Relaxed structures from a DFT study of these cases:
- a 2-atom Au cluster on Cu(111)
- a single Au adatom on Cu(111)
- a 3-atom Au cluster on Cu(111)
- a 4-atom Au cluster on Cu(111)
- a 5-atom Au cluster on Cu(111)
- a 6-atom Au cluster on Cu(111)

They can include metastable forms and reference structures, such as a clean host or a free molecule. Learned potentials proposed many of the starting structures, and made any amorphous part.

A slab (Au3Cu64), relaxed in r2SCAN+rVV10 with the first 32 atoms held:
67
Lattice="10.0709 0 0 5.0354 8.7217 0 0 0 24.7" pbc="T T F"
Cu 1.259 0.727 2
Cu 3.777 0.727 2
Cu 6.294 0.727 2
Cu 8.812 0.727 2
Cu 2.518 2.907 2
Cu 5.035 2.907 2
Cu 7.553 2.907 2
Cu 10.071 2.907 2
Cu 3.777 5.088 2
Cu 6.294 5.088 2
Cu 8.812 5.088 2
Cu 11.33 5.088 2
Cu 5.035 7.268 2
Cu 7.553 7.268 2
Cu 10.071 7.268 2
Cu 12.589 7.268 2
Cu 2.518 1.454 4.056
Cu 5.035 1.454 4.056
Cu 7.553 1.454 4.056
Cu 10.071 1.454 4.056
Cu 3.777 3.634 4.056
Cu 6.294 3.634 4.056
Cu 8.812 3.634 4.056
Cu 11.33 3.634 4.056
Cu 5.035 5.814 4.056
Cu 7.553 5.814 4.056
Cu 10.071 5.814 4.056
Cu 12.589 5.814 4.056
Cu 6.294 7.995 4.056
Cu 8.812 7.995 4.056
Cu 11.33 7.995 4.056
Cu 13.848 7.995 4.056
Cu 1.259 2.175 6.081
Cu 3.773 2.183 6.083
Cu 6.295 2.184 6.077
Cu 8.816 2.183 6.082
Cu 5.034 4.367 6.088
Cu 7.555 4.367 6.088
Cu 10.081 4.367 6.098
Cu 12.579 4.367 6.098
Cu 3.78 6.54 6.079
Cu 6.295 6.541 6.109
Cu 8.809 6.54 6.079
Cu 11.33 6.535 6.088
Cu 5.034 8.71 6.099
Cu 7.555 8.71 6.099
Cu 10.07 8.72 6.085
Cu 12.59 8.72 6.085
Cu 1.259 0.738 8.119
Cu 3.78 0.747 8.118
Cu 8.809 0.747 8.118
Cu 6.294 0.751 8.107
Cu 2.507 2.897 8.115
Cu 5.034 2.889 8.107
Cu 7.555 2.889 8.107
Cu 10.082 2.897 8.115
Cu 3.765 5.035 8.099
Cu 6.295 5.043 8.124
Cu 8.824 5.035 8.099
Cu 5.012 7.292 8.144
Cu 7.577 7.292 8.145
Cu 10.102 7.308 8.102
Cu 12.557 7.308 8.101
Cu 11.33 5.108 8.208
Au 8.991 6.421 10.174
Au 13.667 6.421 10.174
Au 6.294 6.491 10.254

A slab (Au3Cu64), relaxed in r2SCAN+rVV10 with the first 32 atoms held:
67
Lattice="10.0709 0 0 5.0354 8.7217 0 0 0 24.7" pbc="T T F"
Cu 1.259 0.727 2
Cu 3.777 0.727 2
Cu 6.294 0.727 2
Cu 8.812 0.727 2
Cu 2.518 2.907 2
Cu 5.035 2.907 2
Cu 7.553 2.907 2
Cu 10.071 2.907 2
Cu 3.777 5.088 2
Cu 6.294 5.088 2
Cu 8.812 5.088 2
Cu 11.33 5.088 2
Cu 5.035 7.268 2
Cu 7.553 7.268 2
Cu 10.071 7.268 2
Cu 12.589 7.268 2
Cu 2.518 1.454 4.056
Cu 5.035 1.454 4.056
Cu 7.553 1.454 4.056
Cu 10.071 1.454 4.056
Cu 3.777 3.634 4.056
Cu 6.294 3.634 4.056
Cu 8.812 3.634 4.056
Cu 11.33 3.634 4.056
Cu 5.035 5.814 4.056
Cu 7.553 5.814 4.056
Cu 10.071 5.814 4.056
Cu 12.589 5.814 4.056
Cu 6.294 7.995 4.056
Cu 8.812 7.995 4.056
Cu 11.33 7.995 4.056
Cu 13.848 7.995 4.056
Cu 0.001 0 6.082
Cu 2.511 0.003 6.109
Cu 7.551 0 6.078
Cu 1.255 2.168 6.103
Cu 3.774 2.174 6.099
Cu 6.293 2.177 6.091
Cu 8.813 2.186 6.083
Cu 5.038 4.361 6.083
Cu 7.558 4.368 6.077
Cu 10.075 4.36 6.099
Cu 12.584 4.361 6.091
Cu 3.781 6.543 6.087
Cu 6.302 6.543 6.081
Cu 11.325 6.542 6.085
Cu 8.819 6.552 6.108
Cu 10.066 8.717 6.083
Cu 3.777 0.727 8.142
Cu 6.268 0.769 8.106
Cu 8.781 0.769 8.078
Cu 2.516 2.907 8.123
Cu 5.029 2.919 8.121
Cu 7.548 2.933 8.107
Cu 10.072 2.915 8.142
Cu 3.785 5.066 8.108
Cu 6.302 5.079 8.113
Cu 8.811 5.087 8.121
Cu 11.33 5.089 8.135
Cu 5.069 7.233 8.104
Cu 12.628 7.232 8.088
Cu 7.553 7.264 8.144
Cu 1.267 0.728 8.189
Cu 10.055 7.266 8.172
Au 11.475 8.029 10.141
Au 14.922 8.675 10.149
Au 13.198 8.334 12.084

A slab (Au3Cu64), relaxed in r2SCAN+rVV10 with the first 32 atoms held:
67
Lattice="10.0709 0 0 5.0354 8.7217 0 0 0 24.7" pbc="T T F"
Cu 1.259 0.727 2
Cu 3.777 0.727 2
Cu 6.294 0.727 2
Cu 8.812 0.727 2
Cu 2.518 2.907 2
Cu 5.035 2.907 2
Cu 7.553 2.907 2
Cu 10.071 2.907 2
Cu 3.777 5.088 2
Cu 6.294 5.088 2
Cu 8.812 5.088 2
Cu 11.33 5.088 2
Cu 5.035 7.268 2
Cu 7.553 7.268 2
Cu 10.071 7.268 2
Cu 12.589 7.268 2
Cu 2.518 1.454 4.056
Cu 5.035 1.454 4.056
Cu 7.553 1.454 4.056
Cu 10.071 1.454 4.056
Cu 3.777 3.634 4.056
Cu 6.294 3.634 4.056
Cu 8.812 3.634 4.056
Cu 11.33 3.634 4.056
Cu 5.035 5.814 4.056
Cu 7.553 5.814 4.056
Cu 10.071 5.814 4.056
Cu 12.589 5.814 4.056
Cu 6.294 7.995 4.056
Cu 8.812 7.995 4.056
Cu 11.33 7.995 4.056
Cu 13.848 7.995 4.056
Cu 2.518 0.002 6.094
Cu 5.047 0.006 6.095
Cu 7.552 0.001 6.084
Cu 10.068 0.004 6.097
Cu 1.263 2.179 6.08
Cu 3.775 2.183 6.088
Cu 6.294 2.179 6.084
Cu 8.811 2.18 6.074
Cu 2.52 4.362 6.081
Cu 5.03 4.362 6.103
Cu 7.555 4.356 6.097
Cu 10.072 4.365 6.08
Cu 3.776 6.536 6.103
Cu 6.296 6.543 6.086
Cu 8.814 6.54 6.094
Cu 11.331 6.538 6.088
Cu 1.268 0.718 8.13
Cu 3.787 0.721 8.118
Cu 8.797 0.693 8.124
Cu 2.561 2.898 8.121
Cu 5.038 2.905 8.117
Cu 7.516 2.912 8.125
Cu 10.065 2.904 8.061
Cu 6.287 5.095 8.121
Cu 8.809 5.1 8.13
Cu 11.343 5.129 8.121
Cu 5.037 7.258 8.121
Cu 7.553 7.268 8.126
Cu 10.071 7.28 8.118
Cu 12.589 7.272 8.117
Cu 6.301 0.731 8.159
Cu 3.766 5.081 8.165
Au 11.338 3.638 10.149
Au 8.808 2.178 10.163
Au 10.083 2.912 12.338

A slab (Au3Cu64), relaxed in RPBE with the first 32 atoms held:
67
Lattice="10.3891 0 0 5.1946 8.9972 0 0 0 25.4805" pbc="T T F"
Cu 1.299 0.75 2.063
Cu 3.896 0.75 2.063
Cu 6.493 0.75 2.063
Cu 9.091 0.75 2.063
Cu 2.598 2.999 2.063
Cu 5.194 2.999 2.063
Cu 7.792 2.999 2.063
Cu 10.389 2.999 2.063
Cu 3.896 5.249 2.063
Cu 6.493 5.249 2.063
Cu 9.091 5.249 2.063
Cu 11.688 5.249 2.063
Cu 5.194 7.498 2.063
Cu 7.792 7.498 2.063
Cu 10.389 7.498 2.063
Cu 12.987 7.498 2.063
Cu 2.598 1.5 4.184
Cu 5.194 1.5 4.184
Cu 7.792 1.5 4.184
Cu 10.389 1.5 4.184
Cu 3.896 3.749 4.184
Cu 6.493 3.749 4.184
Cu 9.091 3.749 4.184
Cu 11.688 3.749 4.184
Cu 5.194 5.998 4.184
Cu 7.792 5.998 4.184
Cu 10.389 5.998 4.184
Cu 12.987 5.998 4.184
Cu 6.493 8.248 4.184
Cu 9.091 8.248 4.184
Cu 11.688 8.248 4.184
Cu 14.286 8.248 4.184
Cu 1.301 2.253 6.257
Cu 3.899 2.251 6.266
Cu 6.49 2.25 6.266
Cu 9.088 2.253 6.257
Cu 2.606 4.507 6.277
Cu 5.195 4.516 6.303
Cu 7.783 4.507 6.277
Cu 10.389 4.503 6.27
Cu 3.895 6.745 6.279
Cu 6.494 6.745 6.279
Cu 9.093 6.745 6.281
Cu 11.685 6.745 6.281
Cu 5.195 8.987 6.277
Cu 7.793 8.989 6.272
Cu 10.389 8.98 6.292
Cu 12.985 8.989 6.273
Cu 1.301 0.771 8.345
Cu 9.088 0.771 8.345
Cu 7.796 2.979 8.35
Cu 10.389 2.976 8.34
Cu 3.905 0.763 8.358
Cu 6.484 0.762 8.358
Cu 2.594 2.98 8.35
Cu 5.195 2.984 8.354
Cu 3.877 5.226 8.402
Cu 6.514 5.225 8.402
Cu 9.121 5.212 8.361
Cu 11.658 5.213 8.362
Cu 5.194 7.545 8.373
Cu 10.388 7.481 8.443
Cu 7.809 7.554 8.358
Cu 12.968 7.553 8.359
Au 7.943 6.107 10.49
Au 12.843 6.104 10.491
Au 5.199 6.052 10.571

A slab (Au3Cu64), relaxed in PBEsol with the first 32 atoms held:
67
Lattice="10.08 0 0 5.04 8.7295 0 0 0 24.7222" pbc="T T F"
Cu 1.26 0.728 2.002
Cu 3.78 0.728 2.002
Cu 6.3 0.728 2.002
Cu 8.82 0.728 2.002
Cu 2.52 2.91 2.002
Cu 5.04 2.91 2.002
Cu 7.56 2.91 2.002
Cu 10.08 2.91 2.002
Cu 3.78 5.093 2.002
Cu 6.3 5.093 2.002
Cu 8.82 5.093 2.002
Cu 11.34 5.093 2.002
Cu 5.04 7.275 2.002
Cu 7.56 7.275 2.002
Cu 10.08 7.275 2.002
Cu 12.6 7.275 2.002
Cu 2.52 1.455 4.06
Cu 5.04 1.455 4.06
Cu 7.56 1.455 4.06
Cu 10.08 1.455 4.06
Cu 3.78 3.637 4.06
Cu 6.3 3.637 4.06
Cu 8.82 3.637 4.06
Cu 11.34 3.637 4.06
Cu 5.04 5.819 4.06
Cu 7.56 5.819 4.06
Cu 10.08 5.819 4.06
Cu 12.6 5.819 4.06
Cu 6.3 8.002 4.06
Cu 8.82 8.002 4.06
Cu 11.34 8.002 4.06
Cu 13.861 8.002 4.06
Cu 1.263 2.186 6.081
Cu 3.784 2.184 6.091
Cu 6.297 2.183 6.09
Cu 8.818 2.186 6.081
Cu 2.527 4.37 6.091
Cu 5.04 4.377 6.115
Cu 7.554 4.369 6.091
Cu 10.081 4.364 6.081
Cu 3.779 6.545 6.095
Cu 6.301 6.545 6.094
Cu 8.825 6.545 6.1
Cu 11.335 6.545 6.101
Cu 5.04 8.723 6.097
Cu 7.562 8.727 6.089
Cu 10.08 8.71 6.117
Cu 12.598 8.727 6.089
Cu 3.79 0.74 8.124
Cu 6.29 0.739 8.124
Cu 8.817 0.75 8.111
Cu 1.263 0.75 8.111
Cu 2.518 2.894 8.119
Cu 5.041 2.899 8.125
Cu 7.563 2.893 8.119
Cu 10.08 2.886 8.107
Cu 8.855 5.05 8.107
Cu 3.76 5.067 8.144
Cu 6.324 5.067 8.144
Cu 11.306 5.051 8.109
Cu 5.04 7.324 8.129
Cu 7.573 7.337 8.105
Cu 12.586 7.336 8.106
Cu 10.079 7.25 8.226
Au 5.046 5.867 10.242
Au 7.725 5.936 10.162
Au 12.447 5.931 10.163

A slab (Au3Cu64), relaxed in RPBE with the first 32 atoms held:
67
Lattice="10.3891 0 0 5.1946 8.9972 0 0 0 25.4805" pbc="T T F"
Cu 1.299 0.75 2.063
Cu 3.896 0.75 2.063
Cu 6.493 0.75 2.063
Cu 9.091 0.75 2.063
Cu 2.598 2.999 2.063
Cu 5.194 2.999 2.063
Cu 7.792 2.999 2.063
Cu 10.389 2.999 2.063
Cu 3.896 5.249 2.063
Cu 6.493 5.249 2.063
Cu 9.091 5.249 2.063
Cu 11.688 5.249 2.063
Cu 5.194 7.498 2.063
Cu 7.792 7.498 2.063
Cu 10.389 7.498 2.063
Cu 12.987 7.498 2.063
Cu 2.598 1.5 4.184
Cu 5.194 1.5 4.184
Cu 7.792 1.5 4.184
Cu 10.389 1.5 4.184
Cu 3.896 3.749 4.184
Cu 6.493 3.749 4.184
Cu 9.091 3.749 4.184
Cu 11.688 3.749 4.184
Cu 5.194 5.998 4.184
Cu 7.792 5.998 4.184
Cu 10.389 5.998 4.184
Cu 12.987 5.998 4.184
Cu 6.493 8.248 4.184
Cu 9.091 8.248 4.184
Cu 11.688 8.248 4.184
Cu 14.286 8.248 4.184
Cu 2.582 0.004 6.302
Cu 7.791 0 6.268
Cu 1.293 2.229 6.295
Cu 3.894 2.244 6.28
Cu 6.491 2.238 6.279
Cu 9.091 2.251 6.269
Cu 5.199 4.498 6.263
Cu 7.798 4.507 6.259
Cu 10.393 4.497 6.278
Cu 12.982 4.497 6.273
Cu 3.899 6.754 6.28
Cu 6.498 6.752 6.269
Cu 9.109 6.765 6.302
Cu 11.685 6.751 6.274
Cu 5.195 8.996 6.267
Cu 10.385 8.991 6.272
Cu 9.068 0.794 8.327
Cu 7.786 3.027 8.342
Cu 3.906 5.225 8.344
Cu 13.02 7.463 8.345
Cu 3.887 0.754 8.375
Cu 6.463 0.785 8.364
Cu 2.592 2.993 8.365
Cu 5.188 3.011 8.359
Cu 10.389 3.014 8.38
Cu 6.502 5.24 8.351
Cu 11.691 5.244 8.37
Cu 9.095 5.253 8.362
Cu 5.235 7.469 8.362
Cu 7.804 7.49 8.383
Cu 1.28 0.736 8.477
Cu 10.401 7.511 8.46
Au 11.911 8.319 10.48
Au 15.306 8.914 10.482
Au 13.61 8.607 12.544

A slab (Au3Cu64), relaxed in PBEsol with the first 32 atoms held:
67
Lattice="10.08 0 0 5.04 8.7295 0 0 0 24.7222" pbc="T T F"
Cu 1.26 0.728 2.002
Cu 3.78 0.728 2.002
Cu 6.3 0.728 2.002
Cu 8.82 0.728 2.002
Cu 2.52 2.91 2.002
Cu 5.04 2.91 2.002
Cu 7.56 2.91 2.002
Cu 10.08 2.91 2.002
Cu 3.78 5.093 2.002
Cu 6.3 5.093 2.002
Cu 8.82 5.093 2.002
Cu 11.34 5.093 2.002
Cu 5.04 7.275 2.002
Cu 7.56 7.275 2.002
Cu 10.08 7.275 2.002
Cu 12.6 7.275 2.002
Cu 2.52 1.455 4.06
Cu 5.04 1.455 4.06
Cu 7.56 1.455 4.06
Cu 10.08 1.455 4.06
Cu 3.78 3.637 4.06
Cu 6.3 3.637 4.06
Cu 8.82 3.637 4.06
Cu 11.34 3.637 4.06
Cu 5.04 5.819 4.06
Cu 7.56 5.819 4.06
Cu 10.08 5.819 4.06
Cu 12.6 5.819 4.06
Cu 6.3 8.002 4.06
Cu 8.82 8.002 4.06
Cu 11.34 8.002 4.06
Cu 13.861 8.002 4.06
Cu 0 0 6.09
Cu 2.508 0.005 6.121
Cu 1.254 2.165 6.113
Cu 3.776 2.175 6.102
Cu 6.298 2.178 6.093
Cu 8.82 2.188 6.085
Cu 5.044 4.364 6.085
Cu 7.567 4.374 6.081
Cu 10.085 4.364 6.102
Cu 12.594 4.363 6.095
Cu 3.786 6.547 6.088
Cu 6.31 6.549 6.085
Cu 11.335 6.55 6.094
Cu 8.833 6.562 6.12
Cu 10.072 8.724 6.093
Cu 12.595 8.729 6.08
Cu 3.773 0.728 8.146
Cu 6.268 0.772 8.112
Cu 8.779 0.775 8.077
Cu 2.513 2.904 8.126
Cu 5.03 2.921 8.12
Cu 7.553 2.941 8.106
Cu 10.078 2.918 8.144
Cu 3.79 5.066 8.107
Cu 6.311 5.084 8.113
Cu 8.825 5.096 8.125
Cu 11.343 5.094 8.139
Cu 5.08 7.235 8.109
Cu 12.652 7.238 8.091
Cu 7.567 7.271 8.149
Cu 1.246 0.718 8.229
Cu 10.083 7.282 8.207
Au 11.563 8.067 10.151
Au 14.838 8.64 10.157
Au 13.2 8.344 12.16

A slab (Au4Cu64), relaxed in r2SCAN+rVV10 with the first 32 atoms held:
68
Lattice="10.0709 0 0 5.0354 8.7217 0 0 0 24.7" pbc="T T F"
Cu 1.259 0.727 2
Cu 3.777 0.727 2
Cu 6.294 0.727 2
Cu 8.812 0.727 2
Cu 2.518 2.907 2
Cu 5.035 2.907 2
Cu 7.553 2.907 2
Cu 10.071 2.907 2
Cu 3.777 5.088 2
Cu 6.294 5.088 2
Cu 8.812 5.088 2
Cu 11.33 5.088 2
Cu 5.035 7.268 2
Cu 7.553 7.268 2
Cu 10.071 7.268 2
Cu 12.589 7.268 2
Cu 2.518 1.454 4.056
Cu 5.035 1.454 4.056
Cu 7.553 1.454 4.056
Cu 10.071 1.454 4.056
Cu 3.777 3.634 4.056
Cu 6.294 3.634 4.056
Cu 8.812 3.634 4.056
Cu 11.33 3.634 4.056
Cu 5.035 5.814 4.056
Cu 7.553 5.814 4.056
Cu 10.071 5.814 4.056
Cu 12.589 5.814 4.056
Cu 6.294 7.995 4.056
Cu 8.812 7.995 4.056
Cu 11.33 7.995 4.056
Cu 13.848 7.995 4.056
Cu 2.517 0.004 6.073
Cu 5.042 0.003 6.087
Cu 10.062 0.008 6.091
Cu 3.778 2.185 6.083
Cu 6.301 2.172 6.112
Cu 8.806 2.185 6.102
Cu 11.326 2.187 6.084
Cu 5.034 4.355 6.077
Cu 7.554 4.353 6.085
Cu 10.078 4.368 6.098
Cu 12.584 4.376 6.139
Cu 3.783 6.529 6.099
Cu 6.296 6.54 6.07
Cu 8.81 6.541 6.076
Cu 11.327 6.536 6.097
Cu 12.589 8.719 6.09
Cu 1.272 0.726 8.108
Cu 3.752 0.723 8.108
Cu 6.264 0.69 8.143
Cu 8.849 0.706 8.14
Cu 2.514 2.906 8.128
Cu 4.978 2.881 8.106
Cu 7.548 2.924 8.137
Cu 10.129 2.894 8.111
Cu 8.81 5.141 8.1
Cu 6.283 5.158 8.081
Cu 12.647 7.217 8.094
Cu 5.053 7.279 8.111
Cu 7.539 7.294 8.097
Cu 10.019 7.257 8.1
Cu 3.807 5.061 8.19
Cu 11.313 5.102 8.244
Au 8.987 3.734 10.184
Au 6.081 3.803 10.165
Au 11.364 7.717 10.164
Au 7.556 1.393 10.287

A slab (Au4Cu64), relaxed in r2SCAN+rVV10 with the first 32 atoms held:
68
Lattice="10.0709 0 0 5.0354 8.7217 0 0 0 24.7" pbc="T T F"
Cu 1.259 0.727 2
Cu 3.777 0.727 2
Cu 6.294 0.727 2
Cu 8.812 0.727 2
Cu 2.518 2.907 2
Cu 5.035 2.907 2
Cu 7.553 2.907 2
Cu 10.071 2.907 2
Cu 3.777 5.088 2
Cu 6.294 5.088 2
Cu 8.812 5.088 2
Cu 11.33 5.088 2
Cu 5.035 7.268 2
Cu 7.553 7.268 2
Cu 10.071 7.268 2
Cu 12.589 7.268 2
Cu 2.518 1.454 4.056
Cu 5.035 1.454 4.056
Cu 7.553 1.454 4.056
Cu 10.071 1.454 4.056
Cu 3.777 3.634 4.056
Cu 6.294 3.634 4.056
Cu 8.812 3.634 4.056
Cu 11.33 3.634 4.056
Cu 5.035 5.814 4.056
Cu 7.553 5.814 4.056
Cu 10.071 5.814 4.056
Cu 12.589 5.814 4.056
Cu 6.294 7.995 4.056
Cu 8.812 7.995 4.056
Cu 11.33 7.995 4.056
Cu 13.848 7.995 4.056
Cu 0.013 0.007 6.08
Cu 2.532 0.007 6.082
Cu 5.047 0.005 6.086
Cu 7.572 0.004 6.062
Cu 1.28 2.19 6.094
Cu 3.79 2.188 6.099
Cu 6.309 2.19 6.086
Cu 8.828 2.183 6.097
Cu 2.534 4.36 6.094
Cu 5.049 4.368 6.083
Cu 7.561 4.368 6.1
Cu 10.087 4.368 6.098
Cu 3.79 6.549 6.081
Cu 11.349 6.55 6.097
Cu 6.304 6.552 6.108
Cu 8.823 6.554 6.101
Cu 1.229 0.702 8.096
Cu 3.798 0.679 8.112
Cu 6.334 0.718 8.056
Cu 8.852 0.745 8.118
Cu 2.498 2.931 8.143
Cu 5.101 2.936 8.112
Cu 7.589 2.926 8.135
Cu 10.084 2.919 8.133
Cu 3.796 5.148 8.099
Cu 6.309 5.106 8.149
Cu 8.825 5.096 8.126
Cu 11.342 5.093 8.135
Cu 10.085 7.25 8.135
Cu 12.606 7.247 8.121
Cu 5.043 7.279 8.142
Cu 7.558 7.27 8.151
Au 7.553 0.02 10.171
Au 2.447 1.315 10.183
Au 3.858 3.776 10.182
Au 5.22 1.362 10.267

A slab (Au4Cu64), relaxed in r2SCAN+rVV10 with the first 32 atoms held:
68
Lattice="10.0709 0 0 5.0354 8.7217 0 0 0 24.7" pbc="T T F"
Cu 1.259 0.727 2
Cu 3.777 0.727 2
Cu 6.294 0.727 2
Cu 8.812 0.727 2
Cu 2.518 2.907 2
Cu 5.035 2.907 2
Cu 7.553 2.907 2
Cu 10.071 2.907 2
Cu 3.777 5.088 2
Cu 6.294 5.088 2
Cu 8.812 5.088 2
Cu 11.33 5.088 2
Cu 5.035 7.268 2
Cu 7.553 7.268 2
Cu 10.071 7.268 2
Cu 12.589 7.268 2
Cu 2.518 1.454 4.056
Cu 5.035 1.454 4.056
Cu 7.553 1.454 4.056
Cu 10.071 1.454 4.056
Cu 3.777 3.634 4.056
Cu 6.294 3.634 4.056
Cu 8.812 3.634 4.056
Cu 11.33 3.634 4.056
Cu 5.035 5.814 4.056
Cu 7.553 5.814 4.056
Cu 10.071 5.814 4.056
Cu 12.589 5.814 4.056
Cu 6.294 7.995 4.056
Cu 8.812 7.995 4.056
Cu 11.33 7.995 4.056
Cu 13.848 7.995 4.056
Cu 0.008 0.006 6.107
Cu 5.052 0.003 6.101
Cu 7.564 0.01 6.084
Cu 1.277 2.186 6.085
Cu 3.784 2.19 6.099
Cu 6.306 2.183 6.087
Cu 8.827 2.188 6.096
Cu 2.528 4.368 6.088
Cu 5.05 4.366 6.091
Cu 7.565 4.361 6.089
Cu 10.088 4.369 6.078
Cu 11.344 6.548 6.111
Cu 3.791 6.554 6.116
Cu 6.309 6.551 6.082
Cu 8.824 6.554 6.077
Cu 7.567 8.718 6.088
Cu 1.284 0.733 8.115
Cu 3.78 0.741 8.119
Cu 6.273 0.7 8.132
Cu 8.85 0.701 8.134
Cu 5.036 2.903 8.13
Cu 7.551 2.93 8.115
Cu 10.114 2.876 8.105
Cu 3.789 5.094 8.122
Cu 6.258 5.089 8.105
Cu 8.845 5.106 8.059
Cu 11.394 5.112 8.146
Cu 7.561 7.313 8.147
Cu 10.076 7.27 8.149
Cu 2.531 2.919 8.159
Cu 5.07 7.263 8.162
Cu 12.613 7.293 8.157
Au 7.553 5.773 10.148
Au 7.543 1.467 10.155
Au 10.088 4.349 10.152
Au 8.015 3.597 11.665

A slab (Au4Cu64), relaxed in r2SCAN+rVV10 with the first 32 atoms held:
68
Lattice="10.0709 0 0 5.0354 8.7217 0 0 0 24.7" pbc="T T F"
Cu 1.259 0.727 2
Cu 3.777 0.727 2
Cu 6.294 0.727 2
Cu 8.812 0.727 2
Cu 2.518 2.907 2
Cu 5.035 2.907 2
Cu 7.553 2.907 2
Cu 10.071 2.907 2
Cu 3.777 5.088 2
Cu 6.294 5.088 2
Cu 8.812 5.088 2
Cu 11.33 5.088 2
Cu 5.035 7.268 2
Cu 7.553 7.268 2
Cu 10.071 7.268 2
Cu 12.589 7.268 2
Cu 2.518 1.454 4.056
Cu 5.035 1.454 4.056
Cu 7.553 1.454 4.056
Cu 10.071 1.454 4.056
Cu 3.777 3.634 4.056
Cu 6.294 3.634 4.056
Cu 8.812 3.634 4.056
Cu 11.33 3.634 4.056
Cu 5.035 5.814 4.056
Cu 7.553 5.814 4.056
Cu 10.071 5.814 4.056
Cu 12.589 5.814 4.056
Cu 6.294 7.995 4.056
Cu 8.812 7.995 4.056
Cu 11.33 7.995 4.056
Cu 13.848 7.995 4.056
Cu 2.526 0.011 6.114
Cu 5.037 0.001 6.09
Cu 7.559 0.003 6.081
Cu 1.266 2.181 6.114
Cu 3.785 2.185 6.091
Cu 6.295 2.19 6.085
Cu 8.815 2.183 6.094
Cu 5.035 4.357 6.112
Cu 7.563 4.367 6.102
Cu 10.078 4.368 6.093
Cu 12.59 4.366 6.114
Cu 3.79 6.54 6.078
Cu 6.289 6.548 6.094
Cu 8.811 6.541 6.085
Cu 11.333 6.541 6.08
Cu 5.045 8.72 6.083
Cu 6.337 0.727 8.078
Cu 8.844 0.776 8.106
Cu 2.527 2.9 8.15
Cu 7.555 2.926 8.132
Cu 10.076 2.917 8.125
Cu 3.786 5.095 8.15
Cu 6.31 5.093 8.123
Cu 12.6 7.243 8.057
Cu 7.549 7.265 8.118
Cu 10.023 7.27 8.1
Cu 1.247 0.723 8.16
Cu 3.749 0.735 8.151
Cu 5.032 2.941 8.162
Cu 8.82 5.092 8.162
Cu 11.324 5.052 8.159
Cu 5.074 7.259 8.157
Au 5.159 1.393 10.161
Au 11.301 6.592 10.157
Au 13.804 8.043 10.155
Au 11.744 8.678 11.774

A slab (Au4Cu64), relaxed in RPBE with the first 32 atoms held:
68
Lattice="10.3891 0 0 5.1946 8.9972 0 0 0 25.4805" pbc="T T F"
Cu 1.299 0.75 2.063
Cu 3.896 0.75 2.063
Cu 6.493 0.75 2.063
Cu 9.091 0.75 2.063
Cu 2.598 2.999 2.063
Cu 5.194 2.999 2.063
Cu 7.792 2.999 2.063
Cu 10.389 2.999 2.063
Cu 3.896 5.249 2.063
Cu 6.493 5.249 2.063
Cu 9.091 5.249 2.063
Cu 11.688 5.249 2.063
Cu 5.194 7.498 2.063
Cu 7.792 7.498 2.063
Cu 10.389 7.498 2.063
Cu 12.987 7.498 2.063
Cu 2.598 1.5 4.184
Cu 5.194 1.5 4.184
Cu 7.792 1.5 4.184
Cu 10.389 1.5 4.184
Cu 3.896 3.749 4.184
Cu 6.493 3.749 4.184
Cu 9.091 3.749 4.184
Cu 11.688 3.749 4.184
Cu 5.194 5.998 4.184
Cu 7.792 5.998 4.184
Cu 10.389 5.998 4.184
Cu 12.987 5.998 4.184
Cu 6.493 8.248 4.184
Cu 9.091 8.248 4.184
Cu 11.688 8.248 4.184
Cu 14.286 8.248 4.184
Cu 2.596 0.002 6.251
Cu 5.206 0.002 6.277
Cu 10.375 0.01 6.274
Cu 6.504 2.24 6.309
Cu 3.904 2.255 6.268
Cu 9.079 2.256 6.294
Cu 11.678 2.257 6.268
Cu 5.195 4.493 6.261
Cu 7.793 4.488 6.28
Cu 10.393 4.503 6.282
Cu 12.982 4.511 6.313
Cu 3.895 6.74 6.286
Cu 6.495 6.739 6.256
Cu 9.095 6.745 6.271
Cu 11.685 6.745 6.283
Cu 12.985 8.995 6.28
Cu 1.311 0.745 8.342
Cu 3.87 0.745 8.34
Cu 6.477 5.315 8.339
Cu 5.21 7.509 8.343
Cu 7.78 7.521 8.332
Cu 6.466 0.715 8.402
Cu 9.124 0.73 8.391
Cu 2.595 2.993 8.358
Cu 5.137 2.981 8.36
Cu 7.784 3.018 8.409
Cu 10.447 2.989 8.364
Cu 3.92 5.225 8.415
Cu 9.096 5.294 8.361
Cu 13.033 7.449 8.355
Cu 10.349 7.486 8.365
Cu 11.678 5.255 8.46
Au 9.269 3.824 10.506
Au 6.271 3.916 10.485
Au 11.73 8.014 10.496
Au 7.8 1.45 10.615
